Relaxed structures from a DFT study of OH adsorbed on diamond(100)-(2×1), with one H on each dimer atom

They can include metastable forms and reference structures, such as a clean host or a free molecule. Learned potentials proposed many of the starting structures, and made any amorphous part.

A slab (C128H33O, net moment 1 μB), relaxed in r2SCAN+rVV10 with the first 64 atoms held:
162
Lattice="10.0616 0 0 0 10.0616 0 0 0 25" pbc="T T F"
H 0 0.053 5.001
H 2.515 0.054 5
H 5.031 0.055 5
H 7.546 0.054 5
H 0 2.539 5.028
H 2.516 2.54 5.028
H 5.031 2.541 5.029
H 7.546 2.54 5.028
H 0 5.085 5
H 2.516 5.085 5
H 5.031 5.085 5.001
H 7.546 5.085 5
H 0 7.57 5.028
H 2.517 7.57 5.029
H 5.031 7.57 5.028
H 7.545 7.57 5.029
C 0 0.473 6.012
C 2.515 0.473 6.011
C 5.031 0.474 6.012
C 7.546 0.473 6.011
C 0 2.096 6.029
C 2.515 2.097 6.029
C 5.031 2.097 6.03
C 7.546 2.097 6.029
C 0 5.504 6.012
C 2.515 5.504 6.012
C 5.031 5.504 6.012
C 7.546 5.504 6.012
C 0 7.127 6.03
C 2.516 7.127 6.03
C 5.031 7.127 6.029
C 7.546 7.127 6.03
C 1.258 0.11 6.818
C 3.773 0.11 6.818
C 6.288 0.11 6.818
C 8.804 0.11 6.818
C 1.258 2.446 6.843
C 3.773 2.446 6.844
C 6.289 2.446 6.844
C 8.804 2.446 6.843
C 1.258 5.141 6.818
C 3.773 5.141 6.819
C 6.288 5.141 6.819
C 8.804 5.141 6.818
C 1.258 7.477 6.843
C 3.774 7.477 6.843
C 6.288 7.477 6.843
C 8.804 7.477 6.843
C 1.258 3.808 7.638
C 3.773 3.808 7.638
C 6.289 3.808 7.638
C 8.804 3.808 7.638
C 1.258 8.839 7.638
C 3.773 8.839 7.638
C 6.288 8.839 7.638
C 8.804 8.839 7.638
C 1.258 1.258 7.823
C 3.773 1.258 7.823
C 6.288 1.258 7.823
C 8.804 1.258 7.823
C 1.258 6.289 7.823
C 3.773 6.289 7.824
C 6.288 6.289 7.824
C 8.804 6.289 7.823
C 0 3.809 8.563
C 2.515 3.809 8.564
C 5.031 3.809 8.563
C 7.546 3.809 8.563
C 0 8.839 8.563
C 2.515 8.839 8.563
C 5.03 8.839 8.563
C 7.546 8.839 8.563
C 0 1.26 8.675
C 2.515 1.26 8.675
C 5.031 1.26 8.675
C 7.546 1.259 8.674
C 0 6.292 8.675
C 2.515 6.292 8.675
C 5.03 6.292 8.675
C 7.546 6.292 8.675
C 0.003 2.557 9.456
C 2.515 2.556 9.457
C 5.028 2.557 9.456
C 7.546 2.555 9.456
C 0 7.587 9.457
C 2.515 7.586 9.457
C 5.031 7.587 9.457
C 7.546 7.587 9.457
C 0.001 0.007 9.569
C 2.515 0.008 9.569
C 5.03 0.007 9.569
C 7.546 0.007 9.569
C 0.001 5.04 9.569
C 2.515 5.039 9.569
C 5.03 5.04 9.569
C 7.546 5.04 9.569
C 1.259 2.558 10.309
C 3.772 2.558 10.309
C 6.287 2.552 10.304
C 8.806 2.552 10.304
C 1.258 7.589 10.309
C 3.773 7.589 10.309
C 6.288 7.589 10.308
C 8.804 7.589 10.308
C 1.258 0.008 10.495
C 3.773 0.008 10.495
C 6.288 0.006 10.495
C 8.805 0.006 10.495
C 1.258 5.04 10.495
C 3.773 5.04 10.495
C 6.288 5.044 10.494
C 8.805 5.044 10.494
C 1.258 1.371 11.289
C 3.772 1.371 11.289
C 6.285 1.367 11.289
C 8.808 1.367 11.289
C 1.258 3.707 11.313
C 3.773 3.707 11.314
C 6.287 3.719 11.319
C 8.806 3.719 11.319
C 1.257 6.402 11.29
C 3.773 6.402 11.29
C 6.289 6.404 11.289
C 8.804 6.404 11.289
C 1.258 8.737 11.314
C 3.773 8.737 11.314
C 6.288 8.737 11.314
C 8.804 8.736 11.314
C 7.546 3.316 12.036
C 0.001 1.721 12.103
C 2.515 1.721 12.103
C 5.03 1.72 12.103
C 7.546 1.725 12.099
C 0.003 3.343 12.125
C 2.515 3.344 12.121
C 5.028 3.343 12.125
C -0.001 6.751 12.104
C 2.515 6.752 12.104
C 5.032 6.751 12.104
C 7.546 6.751 12.105
C 0 8.374 12.12
C 2.515 8.374 12.12
C 5.031 8.374 12.12
C 7.546 8.374 12.12
H 0.001 1.279 13.105
H 2.515 1.28 13.105
H 5.03 1.278 13.105
H 7.546 1.3 13.109
H 0.001 3.761 13.135
H 2.515 3.763 13.131
H 5.029 3.761 13.135
H 2.515 6.312 13.106
H 5.037 6.311 13.106
H 7.546 6.314 13.107
H 10.055 6.31 13.106
H -0.001 8.792 13.132
H 2.515 8.793 13.132
H 5.032 8.792 13.132
H 7.546 8.791 13.132
H 7.554 4.068 13.854
O 7.56 4.476 14.747
H 7.56 3.727 15.349

A slab (C128H33O, net moment 1 μB), relaxed in r2SCAN+rVV10 with the first 64 atoms held:
162
Lattice="10.0616 0 0 0 10.0616 0 0 0 25" pbc="T T F"
H 0 0.053 5.001
H 2.515 0.054 5
H 5.031 0.055 5
H 7.546 0.054 5
H 0 2.539 5.028
H 2.516 2.54 5.028
H 5.031 2.541 5.029
H 7.546 2.54 5.028
H 0 5.085 5
H 2.516 5.085 5
H 5.031 5.085 5.001
H 7.546 5.085 5
H 0 7.57 5.028
H 2.517 7.57 5.029
H 5.031 7.57 5.028
H 7.545 7.57 5.029
C 0 0.473 6.012
C 2.515 0.473 6.011
C 5.031 0.474 6.012
C 7.546 0.473 6.011
C 0 2.096 6.029
C 2.515 2.097 6.029
C 5.031 2.097 6.03
C 7.546 2.097 6.029
C 0 5.504 6.012
C 2.515 5.504 6.012
C 5.031 5.504 6.012
C 7.546 5.504 6.012
C 0 7.127 6.03
C 2.516 7.127 6.03
C 5.031 7.127 6.029
C 7.546 7.127 6.03
C 1.258 0.11 6.818
C 3.773 0.11 6.818
C 6.288 0.11 6.818
C 8.804 0.11 6.818
C 1.258 2.446 6.843
C 3.773 2.446 6.844
C 6.289 2.446 6.844
C 8.804 2.446 6.843
C 1.258 5.141 6.818
C 3.773 5.141 6.819
C 6.288 5.141 6.819
C 8.804 5.141 6.818
C 1.258 7.477 6.843
C 3.774 7.477 6.843
C 6.288 7.477 6.843
C 8.804 7.477 6.843
C 1.258 3.808 7.638
C 3.773 3.808 7.638
C 6.289 3.808 7.638
C 8.804 3.808 7.638
C 1.258 8.839 7.638
C 3.773 8.839 7.638
C 6.288 8.839 7.638
C 8.804 8.839 7.638
C 1.258 1.258 7.823
C 3.773 1.258 7.823
C 6.288 1.258 7.823
C 8.804 1.258 7.823
C 1.258 6.289 7.823
C 3.773 6.289 7.824
C 6.288 6.289 7.824
C 8.804 6.289 7.823
C 0 3.809 8.563
C 2.516 3.809 8.563
C 5.031 3.809 8.564
C 7.546 3.809 8.563
C 0 8.839 8.563
C 2.516 8.839 8.563
C 5.031 8.839 8.564
C 7.546 8.839 8.563
C 0 1.259 8.674
C 2.515 1.26 8.675
C 5.031 1.26 8.675
C 7.546 1.26 8.675
C 0 6.292 8.675
C 2.515 6.292 8.675
C 5.031 6.292 8.676
C 7.546 6.292 8.675
C 0 2.555 9.456
C 2.518 2.557 9.456
C 5.031 2.556 9.457
C 7.544 2.557 9.456
C 0 7.587 9.457
C 2.515 7.587 9.457
C 5.031 7.586 9.457
C 7.546 7.587 9.457
C 0 0.007 9.569
C 2.516 0.007 9.569
C 5.031 0.008 9.569
C 7.546 0.007 9.569
C 0 5.04 9.569
C 2.516 5.04 9.569
C 5.031 5.039 9.57
C 7.546 5.04 9.569
C 1.26 2.552 10.304
C 3.774 2.558 10.309
C 6.288 2.558 10.309
C 8.802 2.552 10.304
C 1.258 7.589 10.308
C 3.773 7.589 10.309
C 6.288 7.589 10.309
C 8.804 7.589 10.308
C 1.258 0.006 10.495
C 3.773 0.008 10.495
C 6.288 0.008 10.495
C 8.803 0.006 10.495
C 1.258 5.044 10.494
C 3.773 5.04 10.495
C 6.289 5.04 10.495
C 8.803 5.044 10.494
C 1.261 1.367 11.289
C 3.774 1.371 11.289
C 6.288 1.371 11.289
C 8.8 1.367 11.289
C 1.259 3.719 11.319
C 3.773 3.707 11.313
C 6.289 3.707 11.314
C 8.803 3.719 11.319
C 1.257 6.404 11.289
C 3.773 6.402 11.29
C 6.289 6.402 11.29
C 8.804 6.404 11.289
C 1.258 8.737 11.314
C 3.773 8.737 11.314
C 6.289 8.737 11.314
C 8.804 8.737 11.313
C 0 3.316 12.036
C 0 1.725 12.1
C 2.517 1.721 12.103
C 5.031 1.721 12.103
C 7.545 1.72 12.103
C 2.518 3.343 12.125
C 5.031 3.344 12.121
C 7.544 3.343 12.125
C 0 6.751 12.105
C 2.515 6.751 12.105
C 5.031 6.752 12.104
C 7.547 6.752 12.104
C 0 8.374 12.12
C 2.515 8.374 12.121
C 5.031 8.374 12.12
C 7.546 8.374 12.12
H 0 1.3 13.11
H 2.516 1.278 13.105
H 5.031 1.28 13.105
H 7.546 1.278 13.105
H 2.517 3.761 13.135
H 5.031 3.763 13.131
H 7.545 3.76 13.135
H 0 6.314 13.107
H 2.508 6.31 13.106
H 5.031 6.312 13.106
H 7.553 6.311 13.106
H 0 8.791 13.132
H 2.515 8.792 13.132
H 5.031 8.793 13.132
H 7.547 8.792 13.132
H 0.038 4.071 13.856
O 0.076 4.482 14.746
H 0.107 3.734 15.35

A slab (C128H33O, net moment 1 μB), relaxed in r2SCAN+rVV10 with the first 64 atoms held:
162
Lattice="10.0616 0 0 0 10.0616 0 0 0 25" pbc="T T F"
H 0 0.053 5.001
H 2.515 0.054 5
H 5.031 0.055 5
H 7.546 0.054 5
H 0 2.539 5.028
H 2.516 2.54 5.028
H 5.031 2.541 5.029
H 7.546 2.54 5.028
H 0 5.085 5
H 2.516 5.085 5
H 5.031 5.085 5.001
H 7.546 5.085 5
H 0 7.57 5.028
H 2.517 7.57 5.029
H 5.031 7.57 5.028
H 7.545 7.57 5.029
C 0 0.473 6.012
C 2.515 0.473 6.011
C 5.031 0.474 6.012
C 7.546 0.473 6.011
C 0 2.096 6.029
C 2.515 2.097 6.029
C 5.031 2.097 6.03
C 7.546 2.097 6.029
C 0 5.504 6.012
C 2.515 5.504 6.012
C 5.031 5.504 6.012
C 7.546 5.504 6.012
C 0 7.127 6.03
C 2.516 7.127 6.03
C 5.031 7.127 6.029
C 7.546 7.127 6.03
C 1.258 0.11 6.818
C 3.773 0.11 6.818
C 6.288 0.11 6.818
C 8.804 0.11 6.818
C 1.258 2.446 6.843
C 3.773 2.446 6.844
C 6.289 2.446 6.844
C 8.804 2.446 6.843
C 1.258 5.141 6.818
C 3.773 5.141 6.819
C 6.288 5.141 6.819
C 8.804 5.141 6.818
C 1.258 7.477 6.843
C 3.774 7.477 6.843
C 6.288 7.477 6.843
C 8.804 7.477 6.843
C 1.258 3.808 7.638
C 3.773 3.808 7.638
C 6.289 3.808 7.638
C 8.804 3.808 7.638
C 1.258 8.839 7.638
C 3.773 8.839 7.638
C 6.288 8.839 7.638
C 8.804 8.839 7.638
C 1.258 1.258 7.823
C 3.773 1.258 7.823
C 6.288 1.258 7.823
C 8.804 1.258 7.823
C 1.258 6.289 7.823
C 3.773 6.289 7.824
C 6.288 6.289 7.824
C 8.804 6.289 7.823
C 0 3.809 8.563
C 2.516 3.809 8.563
C 5.031 3.809 8.564
C 7.546 3.809 8.563
C 0 8.839 8.563
C 2.516 8.839 8.563
C 5.031 8.839 8.564
C 7.546 8.839 8.563
C 0 1.259 8.674
C 2.515 1.26 8.675
C 5.031 1.261 8.675
C 7.546 1.26 8.675
C 0 6.292 8.675
C 2.515 6.292 8.675
C 5.031 6.292 8.676
C 7.546 6.292 8.675
C 0 2.555 9.456
C 2.518 2.557 9.456
C 5.031 2.556 9.457
C 7.544 2.557 9.456
C 0 7.587 9.457
C 2.515 7.587 9.457
C 5.031 7.586 9.457
C 7.546 7.587 9.457
C 0 0.007 9.569
C 2.516 0.007 9.569
C 5.031 0.008 9.569
C 7.546 0.007 9.569
C 0 5.04 9.569
C 2.516 5.04 9.569
C 5.031 5.039 9.569
C 7.546 5.04 9.569
C 1.26 2.552 10.304
C 3.774 2.558 10.309
C 6.288 2.558 10.309
C 8.802 2.552 10.304
C 1.258 7.589 10.308
C 3.773 7.589 10.309
C 6.288 7.589 10.309
C 8.804 7.589 10.308
C 1.258 0.006 10.495
C 3.773 0.008 10.495
C 6.288 0.008 10.495
C 8.803 0.006 10.495
C 1.258 5.044 10.494
C 3.773 5.04 10.495
C 6.288 5.04 10.495
C 8.803 5.044 10.494
C 1.261 1.367 11.289
C 3.774 1.371 11.289
C 6.288 1.371 11.289
C 8.8 1.367 11.289
C 1.259 3.719 11.319
C 3.773 3.707 11.314
C 6.288 3.707 11.313
C 8.802 3.719 11.319
C 1.257 6.404 11.29
C 3.773 6.402 11.29
C 6.289 6.402 11.29
C 8.804 6.404 11.289
C 1.258 8.737 11.314
C 3.773 8.737 11.314
C 6.289 8.737 11.314
C 8.804 8.736 11.314
C 0 3.316 12.036
C 0 1.725 12.1
C 2.516 1.721 12.103
C 5.031 1.721 12.103
C 7.545 1.721 12.103
C 2.518 3.343 12.125
C 5.031 3.344 12.121
C 7.544 3.343 12.125
C 0 6.751 12.105
C 2.515 6.752 12.104
C 5.031 6.752 12.104
C 7.547 6.751 12.104
C 0 8.374 12.12
C 2.515 8.374 12.121
C 5.031 8.374 12.12
C 7.546 8.374 12.12
H 0 1.301 13.11
H 2.516 1.279 13.105
H 5.031 1.28 13.105
H 7.545 1.278 13.105
H 2.517 3.761 13.135
H 5.031 3.763 13.131
H 7.545 3.761 13.135
H -0.001 6.314 13.107
H 2.509 6.311 13.106
H 5.031 6.312 13.106
H 7.553 6.31 13.106
H 0 8.791 13.132
H 2.515 8.792 13.132
H 5.031 8.793 13.132
H 7.547 8.792 13.132
H 10.022 4.071 13.857
O 9.983 4.479 14.748
H 9.945 3.73 15.349

A slab (C128H33O, net moment 1 μB), relaxed in r2SCAN+rVV10 with the first 64 atoms held:
162
Lattice="10.0616 0 0 0 10.0616 0 0 0 25" pbc="T T F"
H 0 0.053 5.001
H 2.515 0.054 5
H 5.031 0.055 5
H 7.546 0.054 5
H 0 2.539 5.028
H 2.516 2.54 5.028
H 5.031 2.541 5.029
H 7.546 2.54 5.028
H 0 5.085 5
H 2.516 5.085 5
H 5.031 5.085 5.001
H 7.546 5.085 5
H 0 7.57 5.028
H 2.517 7.57 5.029
H 5.031 7.57 5.028
H 7.545 7.57 5.029
C 0 0.473 6.012
C 2.515 0.473 6.011
C 5.031 0.474 6.012
C 7.546 0.473 6.011
C 0 2.096 6.029
C 2.515 2.097 6.029
C 5.031 2.097 6.03
C 7.546 2.097 6.029
C 0 5.504 6.012
C 2.515 5.504 6.012
C 5.031 5.504 6.012
C 7.546 5.504 6.012
C 0 7.127 6.03
C 2.516 7.127 6.03
C 5.031 7.127 6.029
C 7.546 7.127 6.03
C 1.258 0.11 6.818
C 3.773 0.11 6.818
C 6.288 0.11 6.818
C 8.804 0.11 6.818
C 1.258 2.446 6.843
C 3.773 2.446 6.844
C 6.289 2.446 6.844
C 8.804 2.446 6.843
C 1.258 5.141 6.818
C 3.773 5.141 6.819
C 6.288 5.141 6.819
C 8.804 5.141 6.818
C 1.258 7.477 6.843
C 3.774 7.477 6.843
C 6.288 7.477 6.843
C 8.804 7.477 6.843
C 1.258 3.808 7.638
C 3.773 3.808 7.638
C 6.289 3.808 7.638
C 8.804 3.808 7.638
C 1.258 8.839 7.638
C 3.773 8.839 7.638
C 6.288 8.839 7.638
C 8.804 8.839 7.638
C 1.258 1.258 7.823
C 3.773 1.258 7.823
C 6.288 1.258 7.823
C 8.804 1.258 7.823
C 1.258 6.289 7.823
C 3.773 6.289 7.824
C 6.288 6.289 7.824
C 8.804 6.289 7.823
C 0 3.809 8.563
C 2.515 3.809 8.563
C 5.031 3.809 8.563
C 7.546 3.809 8.564
C 0 8.839 8.563
C 2.515 8.839 8.563
C 5.031 8.839 8.563
C 7.546 8.839 8.563
C 0 1.26 8.675
C 2.515 1.259 8.674
C 5.03 1.26 8.675
C 7.546 1.26 8.675
C 0 6.292 8.675
C 2.515 6.292 8.675
C 5.031 6.292 8.675
C 7.546 6.292 8.675
C 2.515 2.555 9.456
C 5.033 2.557 9.456
C 7.546 2.556 9.457
C 10.059 2.557 9.456
C 0 7.587 9.457
C 2.515 7.587 9.457
C 5.031 7.587 9.457
C 7.546 7.586 9.457
C 0 0.007 9.569
C 2.515 0.007 9.569
C 5.031 0.007 9.569
C 7.546 0.008 9.569
C 0 5.04 9.569
C 2.515 5.04 9.569
C 5.031 5.04 9.569
C 7.546 5.039 9.569
C 1.256 2.552 10.304
C 3.775 2.552 10.304
C 6.289 2.558 10.309
C 8.803 2.558 10.309
C 1.258 7.589 10.308
C 3.773 7.589 10.308
C 6.288 7.589 10.309
C 8.804 7.589 10.309
C 1.257 0.006 10.495
C 3.774 0.006 10.495
C 6.289 0.008 10.495
C 8.804 0.008 10.494
C 1.257 5.044 10.494
C 3.774 5.044 10.494
C 6.289 5.04 10.495
C 8.804 5.04 10.495
C 1.254 1.367 11.289
C 3.777 1.367 11.289
C 6.289 1.371 11.289
C 8.803 1.371 11.289
C 1.256 3.719 11.319
C 3.775 3.719 11.319
C 6.288 3.707 11.313
C 8.804 3.707 11.313
C 1.258 6.404 11.289
C 3.773 6.404 11.29
C 6.288 6.402 11.29
C 8.804 6.402 11.29
C 1.258 8.737 11.314
C 3.773 8.736 11.314
C 6.288 8.737 11.314
C 8.804 8.737 11.314
C 2.515 3.316 12.036
C -0.001 1.72 12.103
C 2.515 1.725 12.1
C 5.032 1.721 12.103
C 7.546 1.721 12.103
C 5.034 3.343 12.126
C 7.546 3.344 12.121
C 10.059 3.343 12.125
C 0.001 6.752 12.104
C 2.515 6.751 12.105
C 5.03 6.751 12.105
C 7.546 6.752 12.104
C 0 8.374 12.12
C 2.515 8.374 12.12
C 5.031 8.374 12.121
C 7.546 8.374 12.12
H -0.001 1.278 13.105
H 2.515 1.3 13.11
H 5.032 1.279 13.105
H 7.546 1.28 13.105
H 5.032 3.761 13.135
H 7.546 3.763 13.131
H 10.06 3.761 13.135
H 0.006 6.311 13.106
H 2.516 6.314 13.107
H 5.024 6.31 13.106
H 7.546 6.312 13.106
H 0.001 8.792 13.132
H 2.515 8.791 13.132
H 5.03 8.792 13.132
H 7.546 8.793 13.132
H 2.559 4.068 13.855
O 2.602 4.477 14.746
H 2.586 3.73 15.35

A slab (C128H33O, net moment 1 μB), relaxed in r2SCAN+rVV10 with the first 64 atoms held:
162
Lattice="10.0616 0 0 0 10.0616 0 0 0 25" pbc="T T F"
H 0 0.053 5.001
H 2.515 0.054 5
H 5.031 0.055 5
H 7.546 0.054 5
H 0 2.539 5.028
H 2.516 2.54 5.028
H 5.031 2.541 5.029
H 7.546 2.54 5.028
H 0 5.085 5
H 2.516 5.085 5
H 5.031 5.085 5.001
H 7.546 5.085 5
H 0 7.57 5.028
H 2.517 7.57 5.029
H 5.031 7.57 5.028
H 7.545 7.57 5.029
C 0 0.473 6.012
C 2.515 0.473 6.011
C 5.031 0.474 6.012
C 7.546 0.473 6.011
C 0 2.096 6.029
C 2.515 2.097 6.029
C 5.031 2.097 6.03
C 7.546 2.097 6.029
C 0 5.504 6.012
C 2.515 5.504 6.012
C 5.031 5.504 6.012
C 7.546 5.504 6.012
C 0 7.127 6.03
C 2.516 7.127 6.03
C 5.031 7.127 6.029
C 7.546 7.127 6.03
C 1.258 0.11 6.818
C 3.773 0.11 6.818
C 6.288 0.11 6.818
C 8.804 0.11 6.818
C 1.258 2.446 6.843
C 3.773 2.446 6.844
C 6.289 2.446 6.844
C 8.804 2.446 6.843
C 1.258 5.141 6.818
C 3.773 5.141 6.819
C 6.288 5.141 6.819
C 8.804 5.141 6.818
C 1.258 7.477 6.843
C 3.774 7.477 6.843
C 6.288 7.477 6.843
C 8.804 7.477 6.843
C 1.258 3.808 7.638
C 3.773 3.808 7.638
C 6.289 3.808 7.638
C 8.804 3.808 7.638
C 1.258 8.839 7.638
C 3.773 8.839 7.638
C 6.288 8.839 7.638
C 8.804 8.839 7.638
C 1.258 1.258 7.823
C 3.773 1.258 7.823
C 6.288 1.258 7.823
C 8.804 1.258 7.823
C 1.258 6.289 7.823
C 3.773 6.289 7.824
C 6.288 6.289 7.824
C 8.804 6.289 7.823
C 0 3.808 8.563
C 2.515 3.808 8.563
C 5.031 3.808 8.563
C 7.546 3.809 8.564
C 0 8.84 8.563
C 2.515 8.841 8.563
C 5.031 8.84 8.563
C 7.546 8.84 8.563
C 0 1.261 8.675
C 2.515 1.261 8.675
C 5.031 1.261 8.675
C 7.546 1.261 8.675
C 0 6.291 8.675
C 2.515 6.291 8.675
C 5.031 6.291 8.675
C 7.546 6.292 8.675
C 0 2.555 9.457
C 2.515 2.555 9.457
C 5.031 2.555 9.457
C 7.546 2.556 9.457
C 2.515 7.587 9.456
C 5.033 7.586 9.456
C 7.546 7.587 9.457
C 10.059 7.586 9.456
C -0.001 0.009 9.569
C 2.515 0.009 9.569
C 5.031 0.009 9.569
C 7.546 0.009 9.569
C -0.001 5.038 9.569
C 2.515 5.038 9.569
C 5.031 5.038 9.569
C 7.546 5.039 9.569
C 1.258 2.558 10.308
C 3.773 2.558 10.308
C 6.289 2.558 10.309
C 8.804 2.559 10.309
C 1.255 7.596 10.304
C 3.775 7.596 10.304
C 6.289 7.589 10.309
C 8.803 7.589 10.309
C 1.257 0.011 10.495
C 3.774 0.011 10.495
C 6.289 0.01 10.495
C 8.804 0.01 10.495
C 1.257 5.035 10.494
C 3.774 5.035 10.494
C 6.289 5.039 10.495
C 8.804 5.039 10.495
C 1.258 1.372 11.29
C 3.773 1.372 11.29
C 6.288 1.372 11.29
C 8.804 1.372 11.29
C 1.258 3.704 11.313
C 3.773 3.704 11.313
C 6.288 3.707 11.314
C 8.804 3.707 11.314
C 1.256 6.389 11.295
C 3.775 6.39 11.295
C 6.288 6.402 11.29
C 8.804 6.402 11.29
C 1.254 8.741 11.313
C 3.777 8.741 11.313
C 6.289 8.738 11.313
C 8.803 8.738 11.313
C 2.515 6.782 12.018
C 0 1.723 12.104
C 2.515 1.723 12.103
C 5.031 1.722 12.104
C 7.546 1.722 12.103
C 0.001 3.345 12.121
C 2.515 3.346 12.122
C 5.03 3.345 12.121
C 7.546 3.345 12.12
C 5.033 6.753 12.109
C 7.546 6.752 12.104
C 10.059 6.753 12.108
C 2.515 8.371 12.116
C 5.032 8.376 12.121
C 7.546 8.375 12.12
C 10.06 8.376 12.12
H 0.001 1.283 13.106
H 2.515 1.283 13.106
H 5.03 1.282 13.106
H 7.546 1.282 13.106
H 0.007 3.765 13.132
H 2.515 3.762 13.132
H 5.025 3.764 13.132
H 7.546 3.763 13.132
H 5.033 6.314 13.11
H 7.546 6.311 13.105
H 10.06 6.314 13.109
H -0.001 8.796 13.131
H 2.515 8.773 13.135
H 5.032 8.796 13.131
H 7.546 8.795 13.131
H 2.473 6.024 13.839
O 2.434 5.627 14.736
H 2.428 6.384 15.328
